Relaxed structures from a DFT study of a Si dangling bond (backed by three Si, a centre of the Pb family) near the interface of SiO2 on Si(110)

They can include metastable forms and reference structures, such as a clean host or a free molecule. Learned potentials proposed many of the starting structures, and made any amorphous part.

A reaction's end (H7O73Si152, net moment 1 μB), relaxed in HSE06:
232
Lattice="10.8886 0 0 0 11.5491 0 -0.1241 0.8352 31.0585" pbc="T T T"
Si 1.5 4.085 0.576
Si 1.531 0.323 0.668
Si 7.953 2.17 0.683
Si 2.866 6.014 0.718
Si 7.959 6.116 0.663
Si 1.447 7.875 0.684
Si 2.913 2.218 0.821
Si 6.646 8.046 0.844
Si 8.033 9.945 0.808
Si 6.62 0.249 0.872
Si 6.701 4.147 0.873
Si 2.658 9.855 0.885
Si 0.01 0.296 2.516
Si 9.506 2.201 2.488
Si 0.01 4.124 2.466
Si 9.504 6.05 2.483
Si -0.011 7.956 2.556
Si 9.531 9.906 2.614
Si 4.07 6.039 2.731
Si 5.345 0.261 2.801
Si 4.067 2.224 2.829
Si 5.419 4.131 2.805
Si 5.38 7.993 2.788
Si 4.008 9.887 2.763
Si 1.297 0.281 4.522
Si 8.18 2.199 4.486
Si 1.284 4.134 4.493
Si 8.184 6.045 4.486
Si 1.298 7.97 4.536
Si 6.822 0.27 4.603
Si 2.631 2.212 4.638
Si 6.836 4.126 4.628
Si 2.651 6.048 4.581
Si 6.828 7.973 4.61
Si 2.637 9.9 4.631
Si 8.185 9.899 4.563
Si 9.502 2.197 6.44
Si 10.848 4.129 6.441
Si 9.499 6.054 6.444
Si 5.423 0.277 6.497
Si 10.857 0.276 6.466
Si 4.055 2.203 6.507
Si 5.425 4.125 6.507
Si 4.057 6.047 6.476
Si 5.424 7.973 6.503
Si 10.858 7.971 6.478
Si 4.056 9.899 6.51
Si 9.509 9.898 6.496
Si 1.345 0.273 8.387
Si 6.775 0.275 8.414
Si 2.699 2.201 8.418
Si 8.134 2.2 8.366
Si 1.339 4.125 8.362
Si 6.777 4.125 8.419
Si 2.704 6.048 8.396
Si 8.131 6.053 8.368
Si 1.346 7.972 8.395
Si 6.771 7.974 8.427
Si 2.705 9.897 8.431
Si 8.132 9.898 8.403
Si 4.056 2.199 10.334
Si 9.505 2.197 10.28
Si -0.029 4.128 10.28
Si 5.416 4.125 10.335
Si 4.061 6.05 10.319
Si 9.502 6.054 10.281
Si -0.018 7.973 10.317
Si 9.509 9.894 10.31
Si -0.025 11.82 10.305
Si 5.415 11.822 10.332
Si 5.42 7.976 10.355
Si 4.059 9.896 10.357
Si 2.677 2.197 12.234
Si 8.141 2.194 12.199
Si 1.331 4.132 12.204
Si 6.789 4.125 12.239
Si 2.696 6.053 12.228
Si 8.146 6.054 12.204
Si 8.159 9.895 12.233
Si 1.33 11.814 12.236
Si 6.791 11.81 12.235
Si 1.336 7.976 12.255
Si 6.788 7.983 12.276
Si 2.697 9.899 12.278
Si 4.071 2.18 14.12
Si 9.523 2.19 14.094
Si -0.027 4.122 14.121
Si 5.408 4.111 14.145
Si 4.085 6.069 14.127
Si 9.502 6.06 14.116
Si 5.419 11.819 14.145
Si -0.019 7.975 14.187
Si 5.417 7.995 14.206
Si 4.038 9.902 14.224
Si 9.501 9.889 14.165
Si -0.022 11.814 14.162
Si 1.466 4.103 15.94
Si 8.207 2.196 16.019
Si 6.787 4.092 16.041
Si 2.718 6.065 16.019
Si 8.067 6.053 15.972
Si 8.078 9.903 16.043
Si 2.775 2.16 16.06
Si 1.328 11.846 16.098
Si 6.784 11.851 16.052
Si 1.303 7.965 16.15
Si 6.703 7.989 16.187
Si 2.67 9.896 16.173
Si 0.17 4.191 17.829
Si 9.499 5.936 17.783
Si 9.637 2.327 17.911
Si 9.42 9.96 17.941
Si 4.129 2.179 17.999
Si 5.464 4.105 17.995
Si 4.035 5.977 17.952
Si 10.677 7.957 17.991
Si -0.046 11.82 18.028
Si 5.461 11.791 17.997
Si 5.279 7.937 18.154
Si 3.985 9.976 18.16
O 8.605 2.761 19.123
O 8.594 5.51 19.099
H 3.226 2.192 19.186
O 0.989 4.339 19.265
O 3.095 5.925 19.296
O 8.54 10.089 19.333
O 6.432 11.695 19.323
O 6.382 4.125 19.371
O 0.854 11.611 19.39
O 3.123 10.3 19.541
O 6.083 7.664 19.585
Si 7.965 4.138 19.69
Si 1.898 5.32 20.182
Si 7.44 10.836 20.242
Si 0.282 7.913 20.275
Si 1.755 10.663 20.347
O 1.055 9.262 20.728
O 1.043 6.559 20.764
H 9.852 7.928 20.932
Si 6.107 8.18 21.111
O 6.674 9.691 21.085
O 8.305 4.137 21.243
O 8.103 11.87 21.29
O 2.486 4.484 21.416
O 1.919 11.45 21.738
O 4.622 8.231 21.767
O 6.966 7.202 22.095
O 4.938 3.941 22.31
O 3.068 2.08 22.354
Si 3.343 3.665 22.481
Si 8.717 4.595 22.712
Si 7.706 0.816 22.776
O 6.62 2 22.752
O 9.169 6.156 22.805
Si 2.062 0.964 22.944
O 9.943 3.706 23.242
Si 6.072 3.392 23.339
Si 8.081 7.26 23.289
O 0.696 1.68 23.438
Si 4.425 8.335 23.37
O 8.395 8.852 23.46
O 9.026 1.259 23.566
O 7.342 4.371 23.56
O 7.008 11.155 23.552
O 3.187 9.279 23.743
O 4.07 6.857 23.948
Si 10.196 2.282 23.971
O 2.93 4.056 24.004
O 5.797 8.92 24.018
Si 7.203 9.707 24.191
O 2.681 11.768 24.246
H 0.391 9.201 24.645
O 0.805 10.062 24.682
O 5.325 3.239 24.777
Si 2.406 10.257 24.767
O 7.819 6.834 24.85
Si 3.887 3.786 25.289
Si 3.602 6.674 25.492
O 10.105 2.534 25.577
O 2.006 6.936 25.662
O 7.554 9.931 25.749
O 10.286 7.141 25.91
O 4.015 5.214 26.041
O 9.051 4.877 26.142
Si 8.804 6.473 26.087
O 3.221 2.695 26.252
O 4.413 7.807 26.289
O 2.947 10.002 26.279
H 6.51 12.21 26.263
Si 0.797 7.051 26.726
Si 9.466 3.44 26.756
Si 6.741 10.87 26.803
Si 4.096 9.181 27.073
O 5.356 10.148 27.142
O 8.144 7.051 27.443
O 8.156 2.791 27.464
O 1.425 1.331 27.627
O 0.991 8.354 27.643
Si 2.673 2.344 27.715
O 0.842 5.823 27.743
O 10.505 3.603 27.989
O 7.538 10.963 28.199
O 9.919 12.065 28.402
O 2.195 3.699 28.46
O 9.706 9.469 28.54
O 3.822 1.629 28.586
Si 0.798 4.491 28.623
O 3.8 8.662 28.582
Si 7.526 3.37 28.842
O 7.548 4.965 28.786
Si 7.47 6.558 28.82
Si 0.595 12.139 28.788
O 5.978 2.957 28.946
O 5.929 7.053 28.907
Si 0.382 9.204 28.854
O 1.154 10.626 28.925
Si 8.959 10.857 28.902
H 3.526 10.92 29.402
Si 4.747 7.885 29.642
Si 4.825 2.161 29.725
H 4.19 10.891 29.727
O 8.317 7.048 30.123
O 0.74 1.323 30.222
O 8.352 2.889 30.161
O 0.566 4.837 30.184
O 0.531 8.517 30.305
O 3.781 6.9 30.489
O 8.814 10.921 30.502
O 5.521 0.981 30.585
O 5.464 8.951 30.629
O 3.979 3.096 30.732
H 5.617 5.017 30.804

A reaction's end (H7O73Si152, net moment 1 μB), relaxed in HSE06:
232
Lattice="10.8886 0 0 0 11.5491 0 -0.1241 0.8352 31.0585" pbc="T T T"
Si 2.534 9.85 0.4
Si 1.519 4.09 0.547
Si 1.444 0.35 0.569
Si 7.927 2.172 0.646
Si 7.956 6.082 0.649
Si 1.354 7.851 0.598
Si 2.855 6.05 0.668
Si 6.625 0.223 0.848
Si 2.904 2.196 0.776
Si 8.059 9.939 0.801
Si 6.667 4.138 0.871
Si 6.687 8.041 0.858
H 3.305 9.813 1.728
Si 0.034 4.122 2.446
Si 0.013 0.302 2.493
Si 9.51 2.21 2.453
Si 9.521 6.041 2.463
Si -0.009 7.961 2.539
Si 9.543 9.913 2.611
Si 4.06 6.052 2.696
Si 5.427 0.337 2.818
Si 4.048 2.224 2.801
Si 5.399 4.135 2.801
Si 5.464 7.931 2.821
Si 4.366 9.903 3.232
Si 1.298 0.296 4.505
Si 8.234 2.224 4.488
Si 1.298 4.134 4.484
Si 8.235 6.023 4.494
Si 1.3 7.958 4.52
Si 6.877 0.306 4.62
Si 2.646 2.214 4.634
Si 6.851 4.127 4.612
Si 2.666 6.048 4.568
Si 6.885 7.945 4.639
Si 8.193 9.904 4.556
Si 2.609 9.901 4.682
Si 9.538 2.216 6.446
Si -0.017 0.28 6.461
Si 5.438 0.277 6.485
Si 4.076 2.206 6.502
Si 0.003 4.133 6.455
Si 5.446 4.127 6.497
Si 4.078 6.049 6.468
Si 9.535 6.042 6.455
Si -0.017 7.974 6.473
Si 5.439 7.975 6.498
Si 4.071 9.901 6.516
Si 9.524 9.902 6.487
Si 1.365 0.271 8.382
Si 6.787 0.279 8.407
Si 2.721 2.198 8.415
Si 8.151 2.203 8.36
Si 1.373 4.128 8.373
Si 6.792 4.126 8.415
Si 2.727 6.055 8.392
Si 8.146 6.054 8.366
Si 1.364 7.976 8.391
Si 6.782 7.975 8.425
Si 8.144 9.9 8.396
Si 2.728 9.897 8.451
Si 4.074 2.197 10.333
Si 9.519 2.199 10.277
Si -0.014 4.129 10.279
Si 5.43 4.125 10.33
Si 4.079 6.055 10.317
Si 9.516 6.055 10.281
Si -0.005 7.973 10.311
Si 9.522 9.896 10.304
Si -0.011 11.822 10.297
Si 5.433 11.822 10.332
Si 5.436 7.979 10.359
Si 4.075 9.899 10.374
Si 2.688 2.197 12.23
Si 8.154 2.197 12.197
Si 1.343 4.133 12.204
Si 6.8 4.127 12.236
Si 2.709 6.055 12.226
Si 8.158 6.054 12.204
Si 8.172 9.896 12.231
Si 1.341 11.814 12.231
Si 6.806 11.811 12.234
Si 1.347 7.978 12.251
Si 6.802 7.984 12.279
Si 2.709 9.9 12.286
Si 4.079 2.18 14.117
Si 9.533 2.192 14.093
Si -0.016 4.123 14.122
Si 5.417 4.112 14.142
Si 4.093 6.07 14.129
Si 9.512 6.06 14.117
Si 5.428 11.82 14.142
Si -0.01 7.975 14.184
Si 5.427 7.995 14.208
Si 4.048 9.902 14.23
Si 9.51 9.889 14.165
Si -0.014 11.815 14.156
Si 1.472 4.104 15.945
Si 8.217 2.198 16.018
Si 6.796 4.092 16.038
Si 2.722 6.066 16.022
Si 8.078 6.052 15.973
Si 8.084 9.904 16.044
Si 6.792 11.853 16.049
Si 2.78 2.161 16.055
Si 1.306 7.966 16.15
Si 1.333 11.847 16.093
Si 6.711 7.986 16.19
Si 2.673 9.896 16.173
Si 0.18 4.192 17.84
Si 9.506 5.934 17.789
Si 9.643 2.33 17.913
Si 9.42 9.965 17.946
Si 4.132 2.179 17.993
Si 5.469 4.103 17.988
Si 4.038 5.973 17.957
Si 10.677 7.961 17.99
Si -0.042 11.822 18.023
Si 5.461 11.791 17.988
Si 5.279 7.935 18.153
Si 3.988 9.976 18.155
O 8.612 2.761 19.128
O 8.597 5.509 19.104
H 3.231 2.193 19.181
O 0.998 4.336 19.279
O 3.111 5.907 19.311
O 8.541 10.099 19.34
O 6.426 11.696 19.318
O 6.383 4.121 19.366
O 0.864 11.614 19.381
O 3.132 10.298 19.54
O 6.072 7.665 19.59
Si 7.965 4.137 19.691
Si 1.904 5.321 20.196
Si 7.431 10.842 20.242
Si 0.285 7.918 20.272
Si 1.762 10.665 20.339
O 1.058 9.268 20.725
O 1.05 6.567 20.76
H 9.856 7.932 20.933
Si 6.102 8.181 21.114
O 6.665 9.695 21.085
O 8.288 4.135 21.248
O 8.077 11.884 21.294
O 2.475 4.503 21.453
O 1.926 11.456 21.728
O 4.625 8.222 21.79
O 6.972 7.205 22.089
O 4.923 3.955 22.347
O 3.058 2.091 22.362
Si 3.329 3.674 22.514
Si 8.708 4.595 22.714
Si 7.683 0.821 22.783
O 6.594 2.003 22.782
O 9.168 6.153 22.805
Si 2.049 0.968 22.935
O 9.934 3.705 23.24
Si 8.083 7.263 23.282
O 0.677 1.677 23.42
Si 6.061 3.402 23.369
Si 4.436 8.334 23.393
O 8.404 8.854 23.456
O 9.007 1.26 23.568
O 7.338 4.375 23.57
O 6.995 11.149 23.551
O 3.203 9.286 23.76
Si 10.183 2.279 23.964
O 2.917 4.038 24.046
O 4.089 6.867 24.001
O 5.812 8.907 24.039
Si 7.214 9.706 24.193
O 2.653 11.771 24.242
H 0.37 9.181 24.58
O 0.774 10.047 24.605
Si 2.369 10.258 24.747
O 5.325 3.263 24.815
O 7.811 6.84 24.843
Si 3.878 3.785 25.333
Si 3.587 6.688 25.533
O 10.099 2.527 25.571
O 1.986 6.95 25.651
O 7.577 9.944 25.748
O 10.272 7.128 25.919
O 9.038 4.869 26.118
O 3.982 5.22 26.082
Si 8.789 6.462 26.078
H 6.626 0.725 26.237
O 3.247 2.668 26.299
O 2.847 10.009 26.281
O 4.349 7.829 26.371
Si 9.448 3.437 26.74
Si 0.786 7.039 26.726
Si 6.736 10.911 26.755
O 5.285 10.273 26.944
Si 4.057 9.265 27.055
O 8.126 2.8 27.434
O 8.125 7.02 27.437
O 1.373 1.272 27.593
Si 2.639 2.267 27.727
O 0.88 5.792 27.721
O 0.958 8.344 27.652
O 10.477 3.606 27.978
O 7.433 10.923 28.212
O 9.827 12.035 28.319
O 2.163 3.621 28.478
O 9.614 9.441 28.473
O 3.735 1.489 28.631
Si 0.793 4.465 28.612
O 3.855 8.895 28.621
O 7.327 4.949 28.714
Si 7.444 3.357 28.793
Si 7.402 6.544 28.793
Si 0.275 9.169 28.841
Si 0.489 12.136 28.754
O 5.938 2.807 28.886
O 5.908 7.163 28.88
Si 8.881 10.83 28.863
O 1.018 10.613 29.002
Si 4.746 7.997 29.638
Si 4.79 2.053 29.715
O 8.305 2.948 30.115
O 8.285 6.955 30.099
O 0.589 1.402 30.151
O 0.564 4.839 30.167
O 0.369 8.418 30.266
O 3.745 6.992 30.42
H 3.454 10.701 30.421
O 8.808 10.905 30.469
O 5.477 0.891 30.602
O 3.988 3.047 30.705
O 5.471 8.992 30.682
H 5.583 5.03 30.8
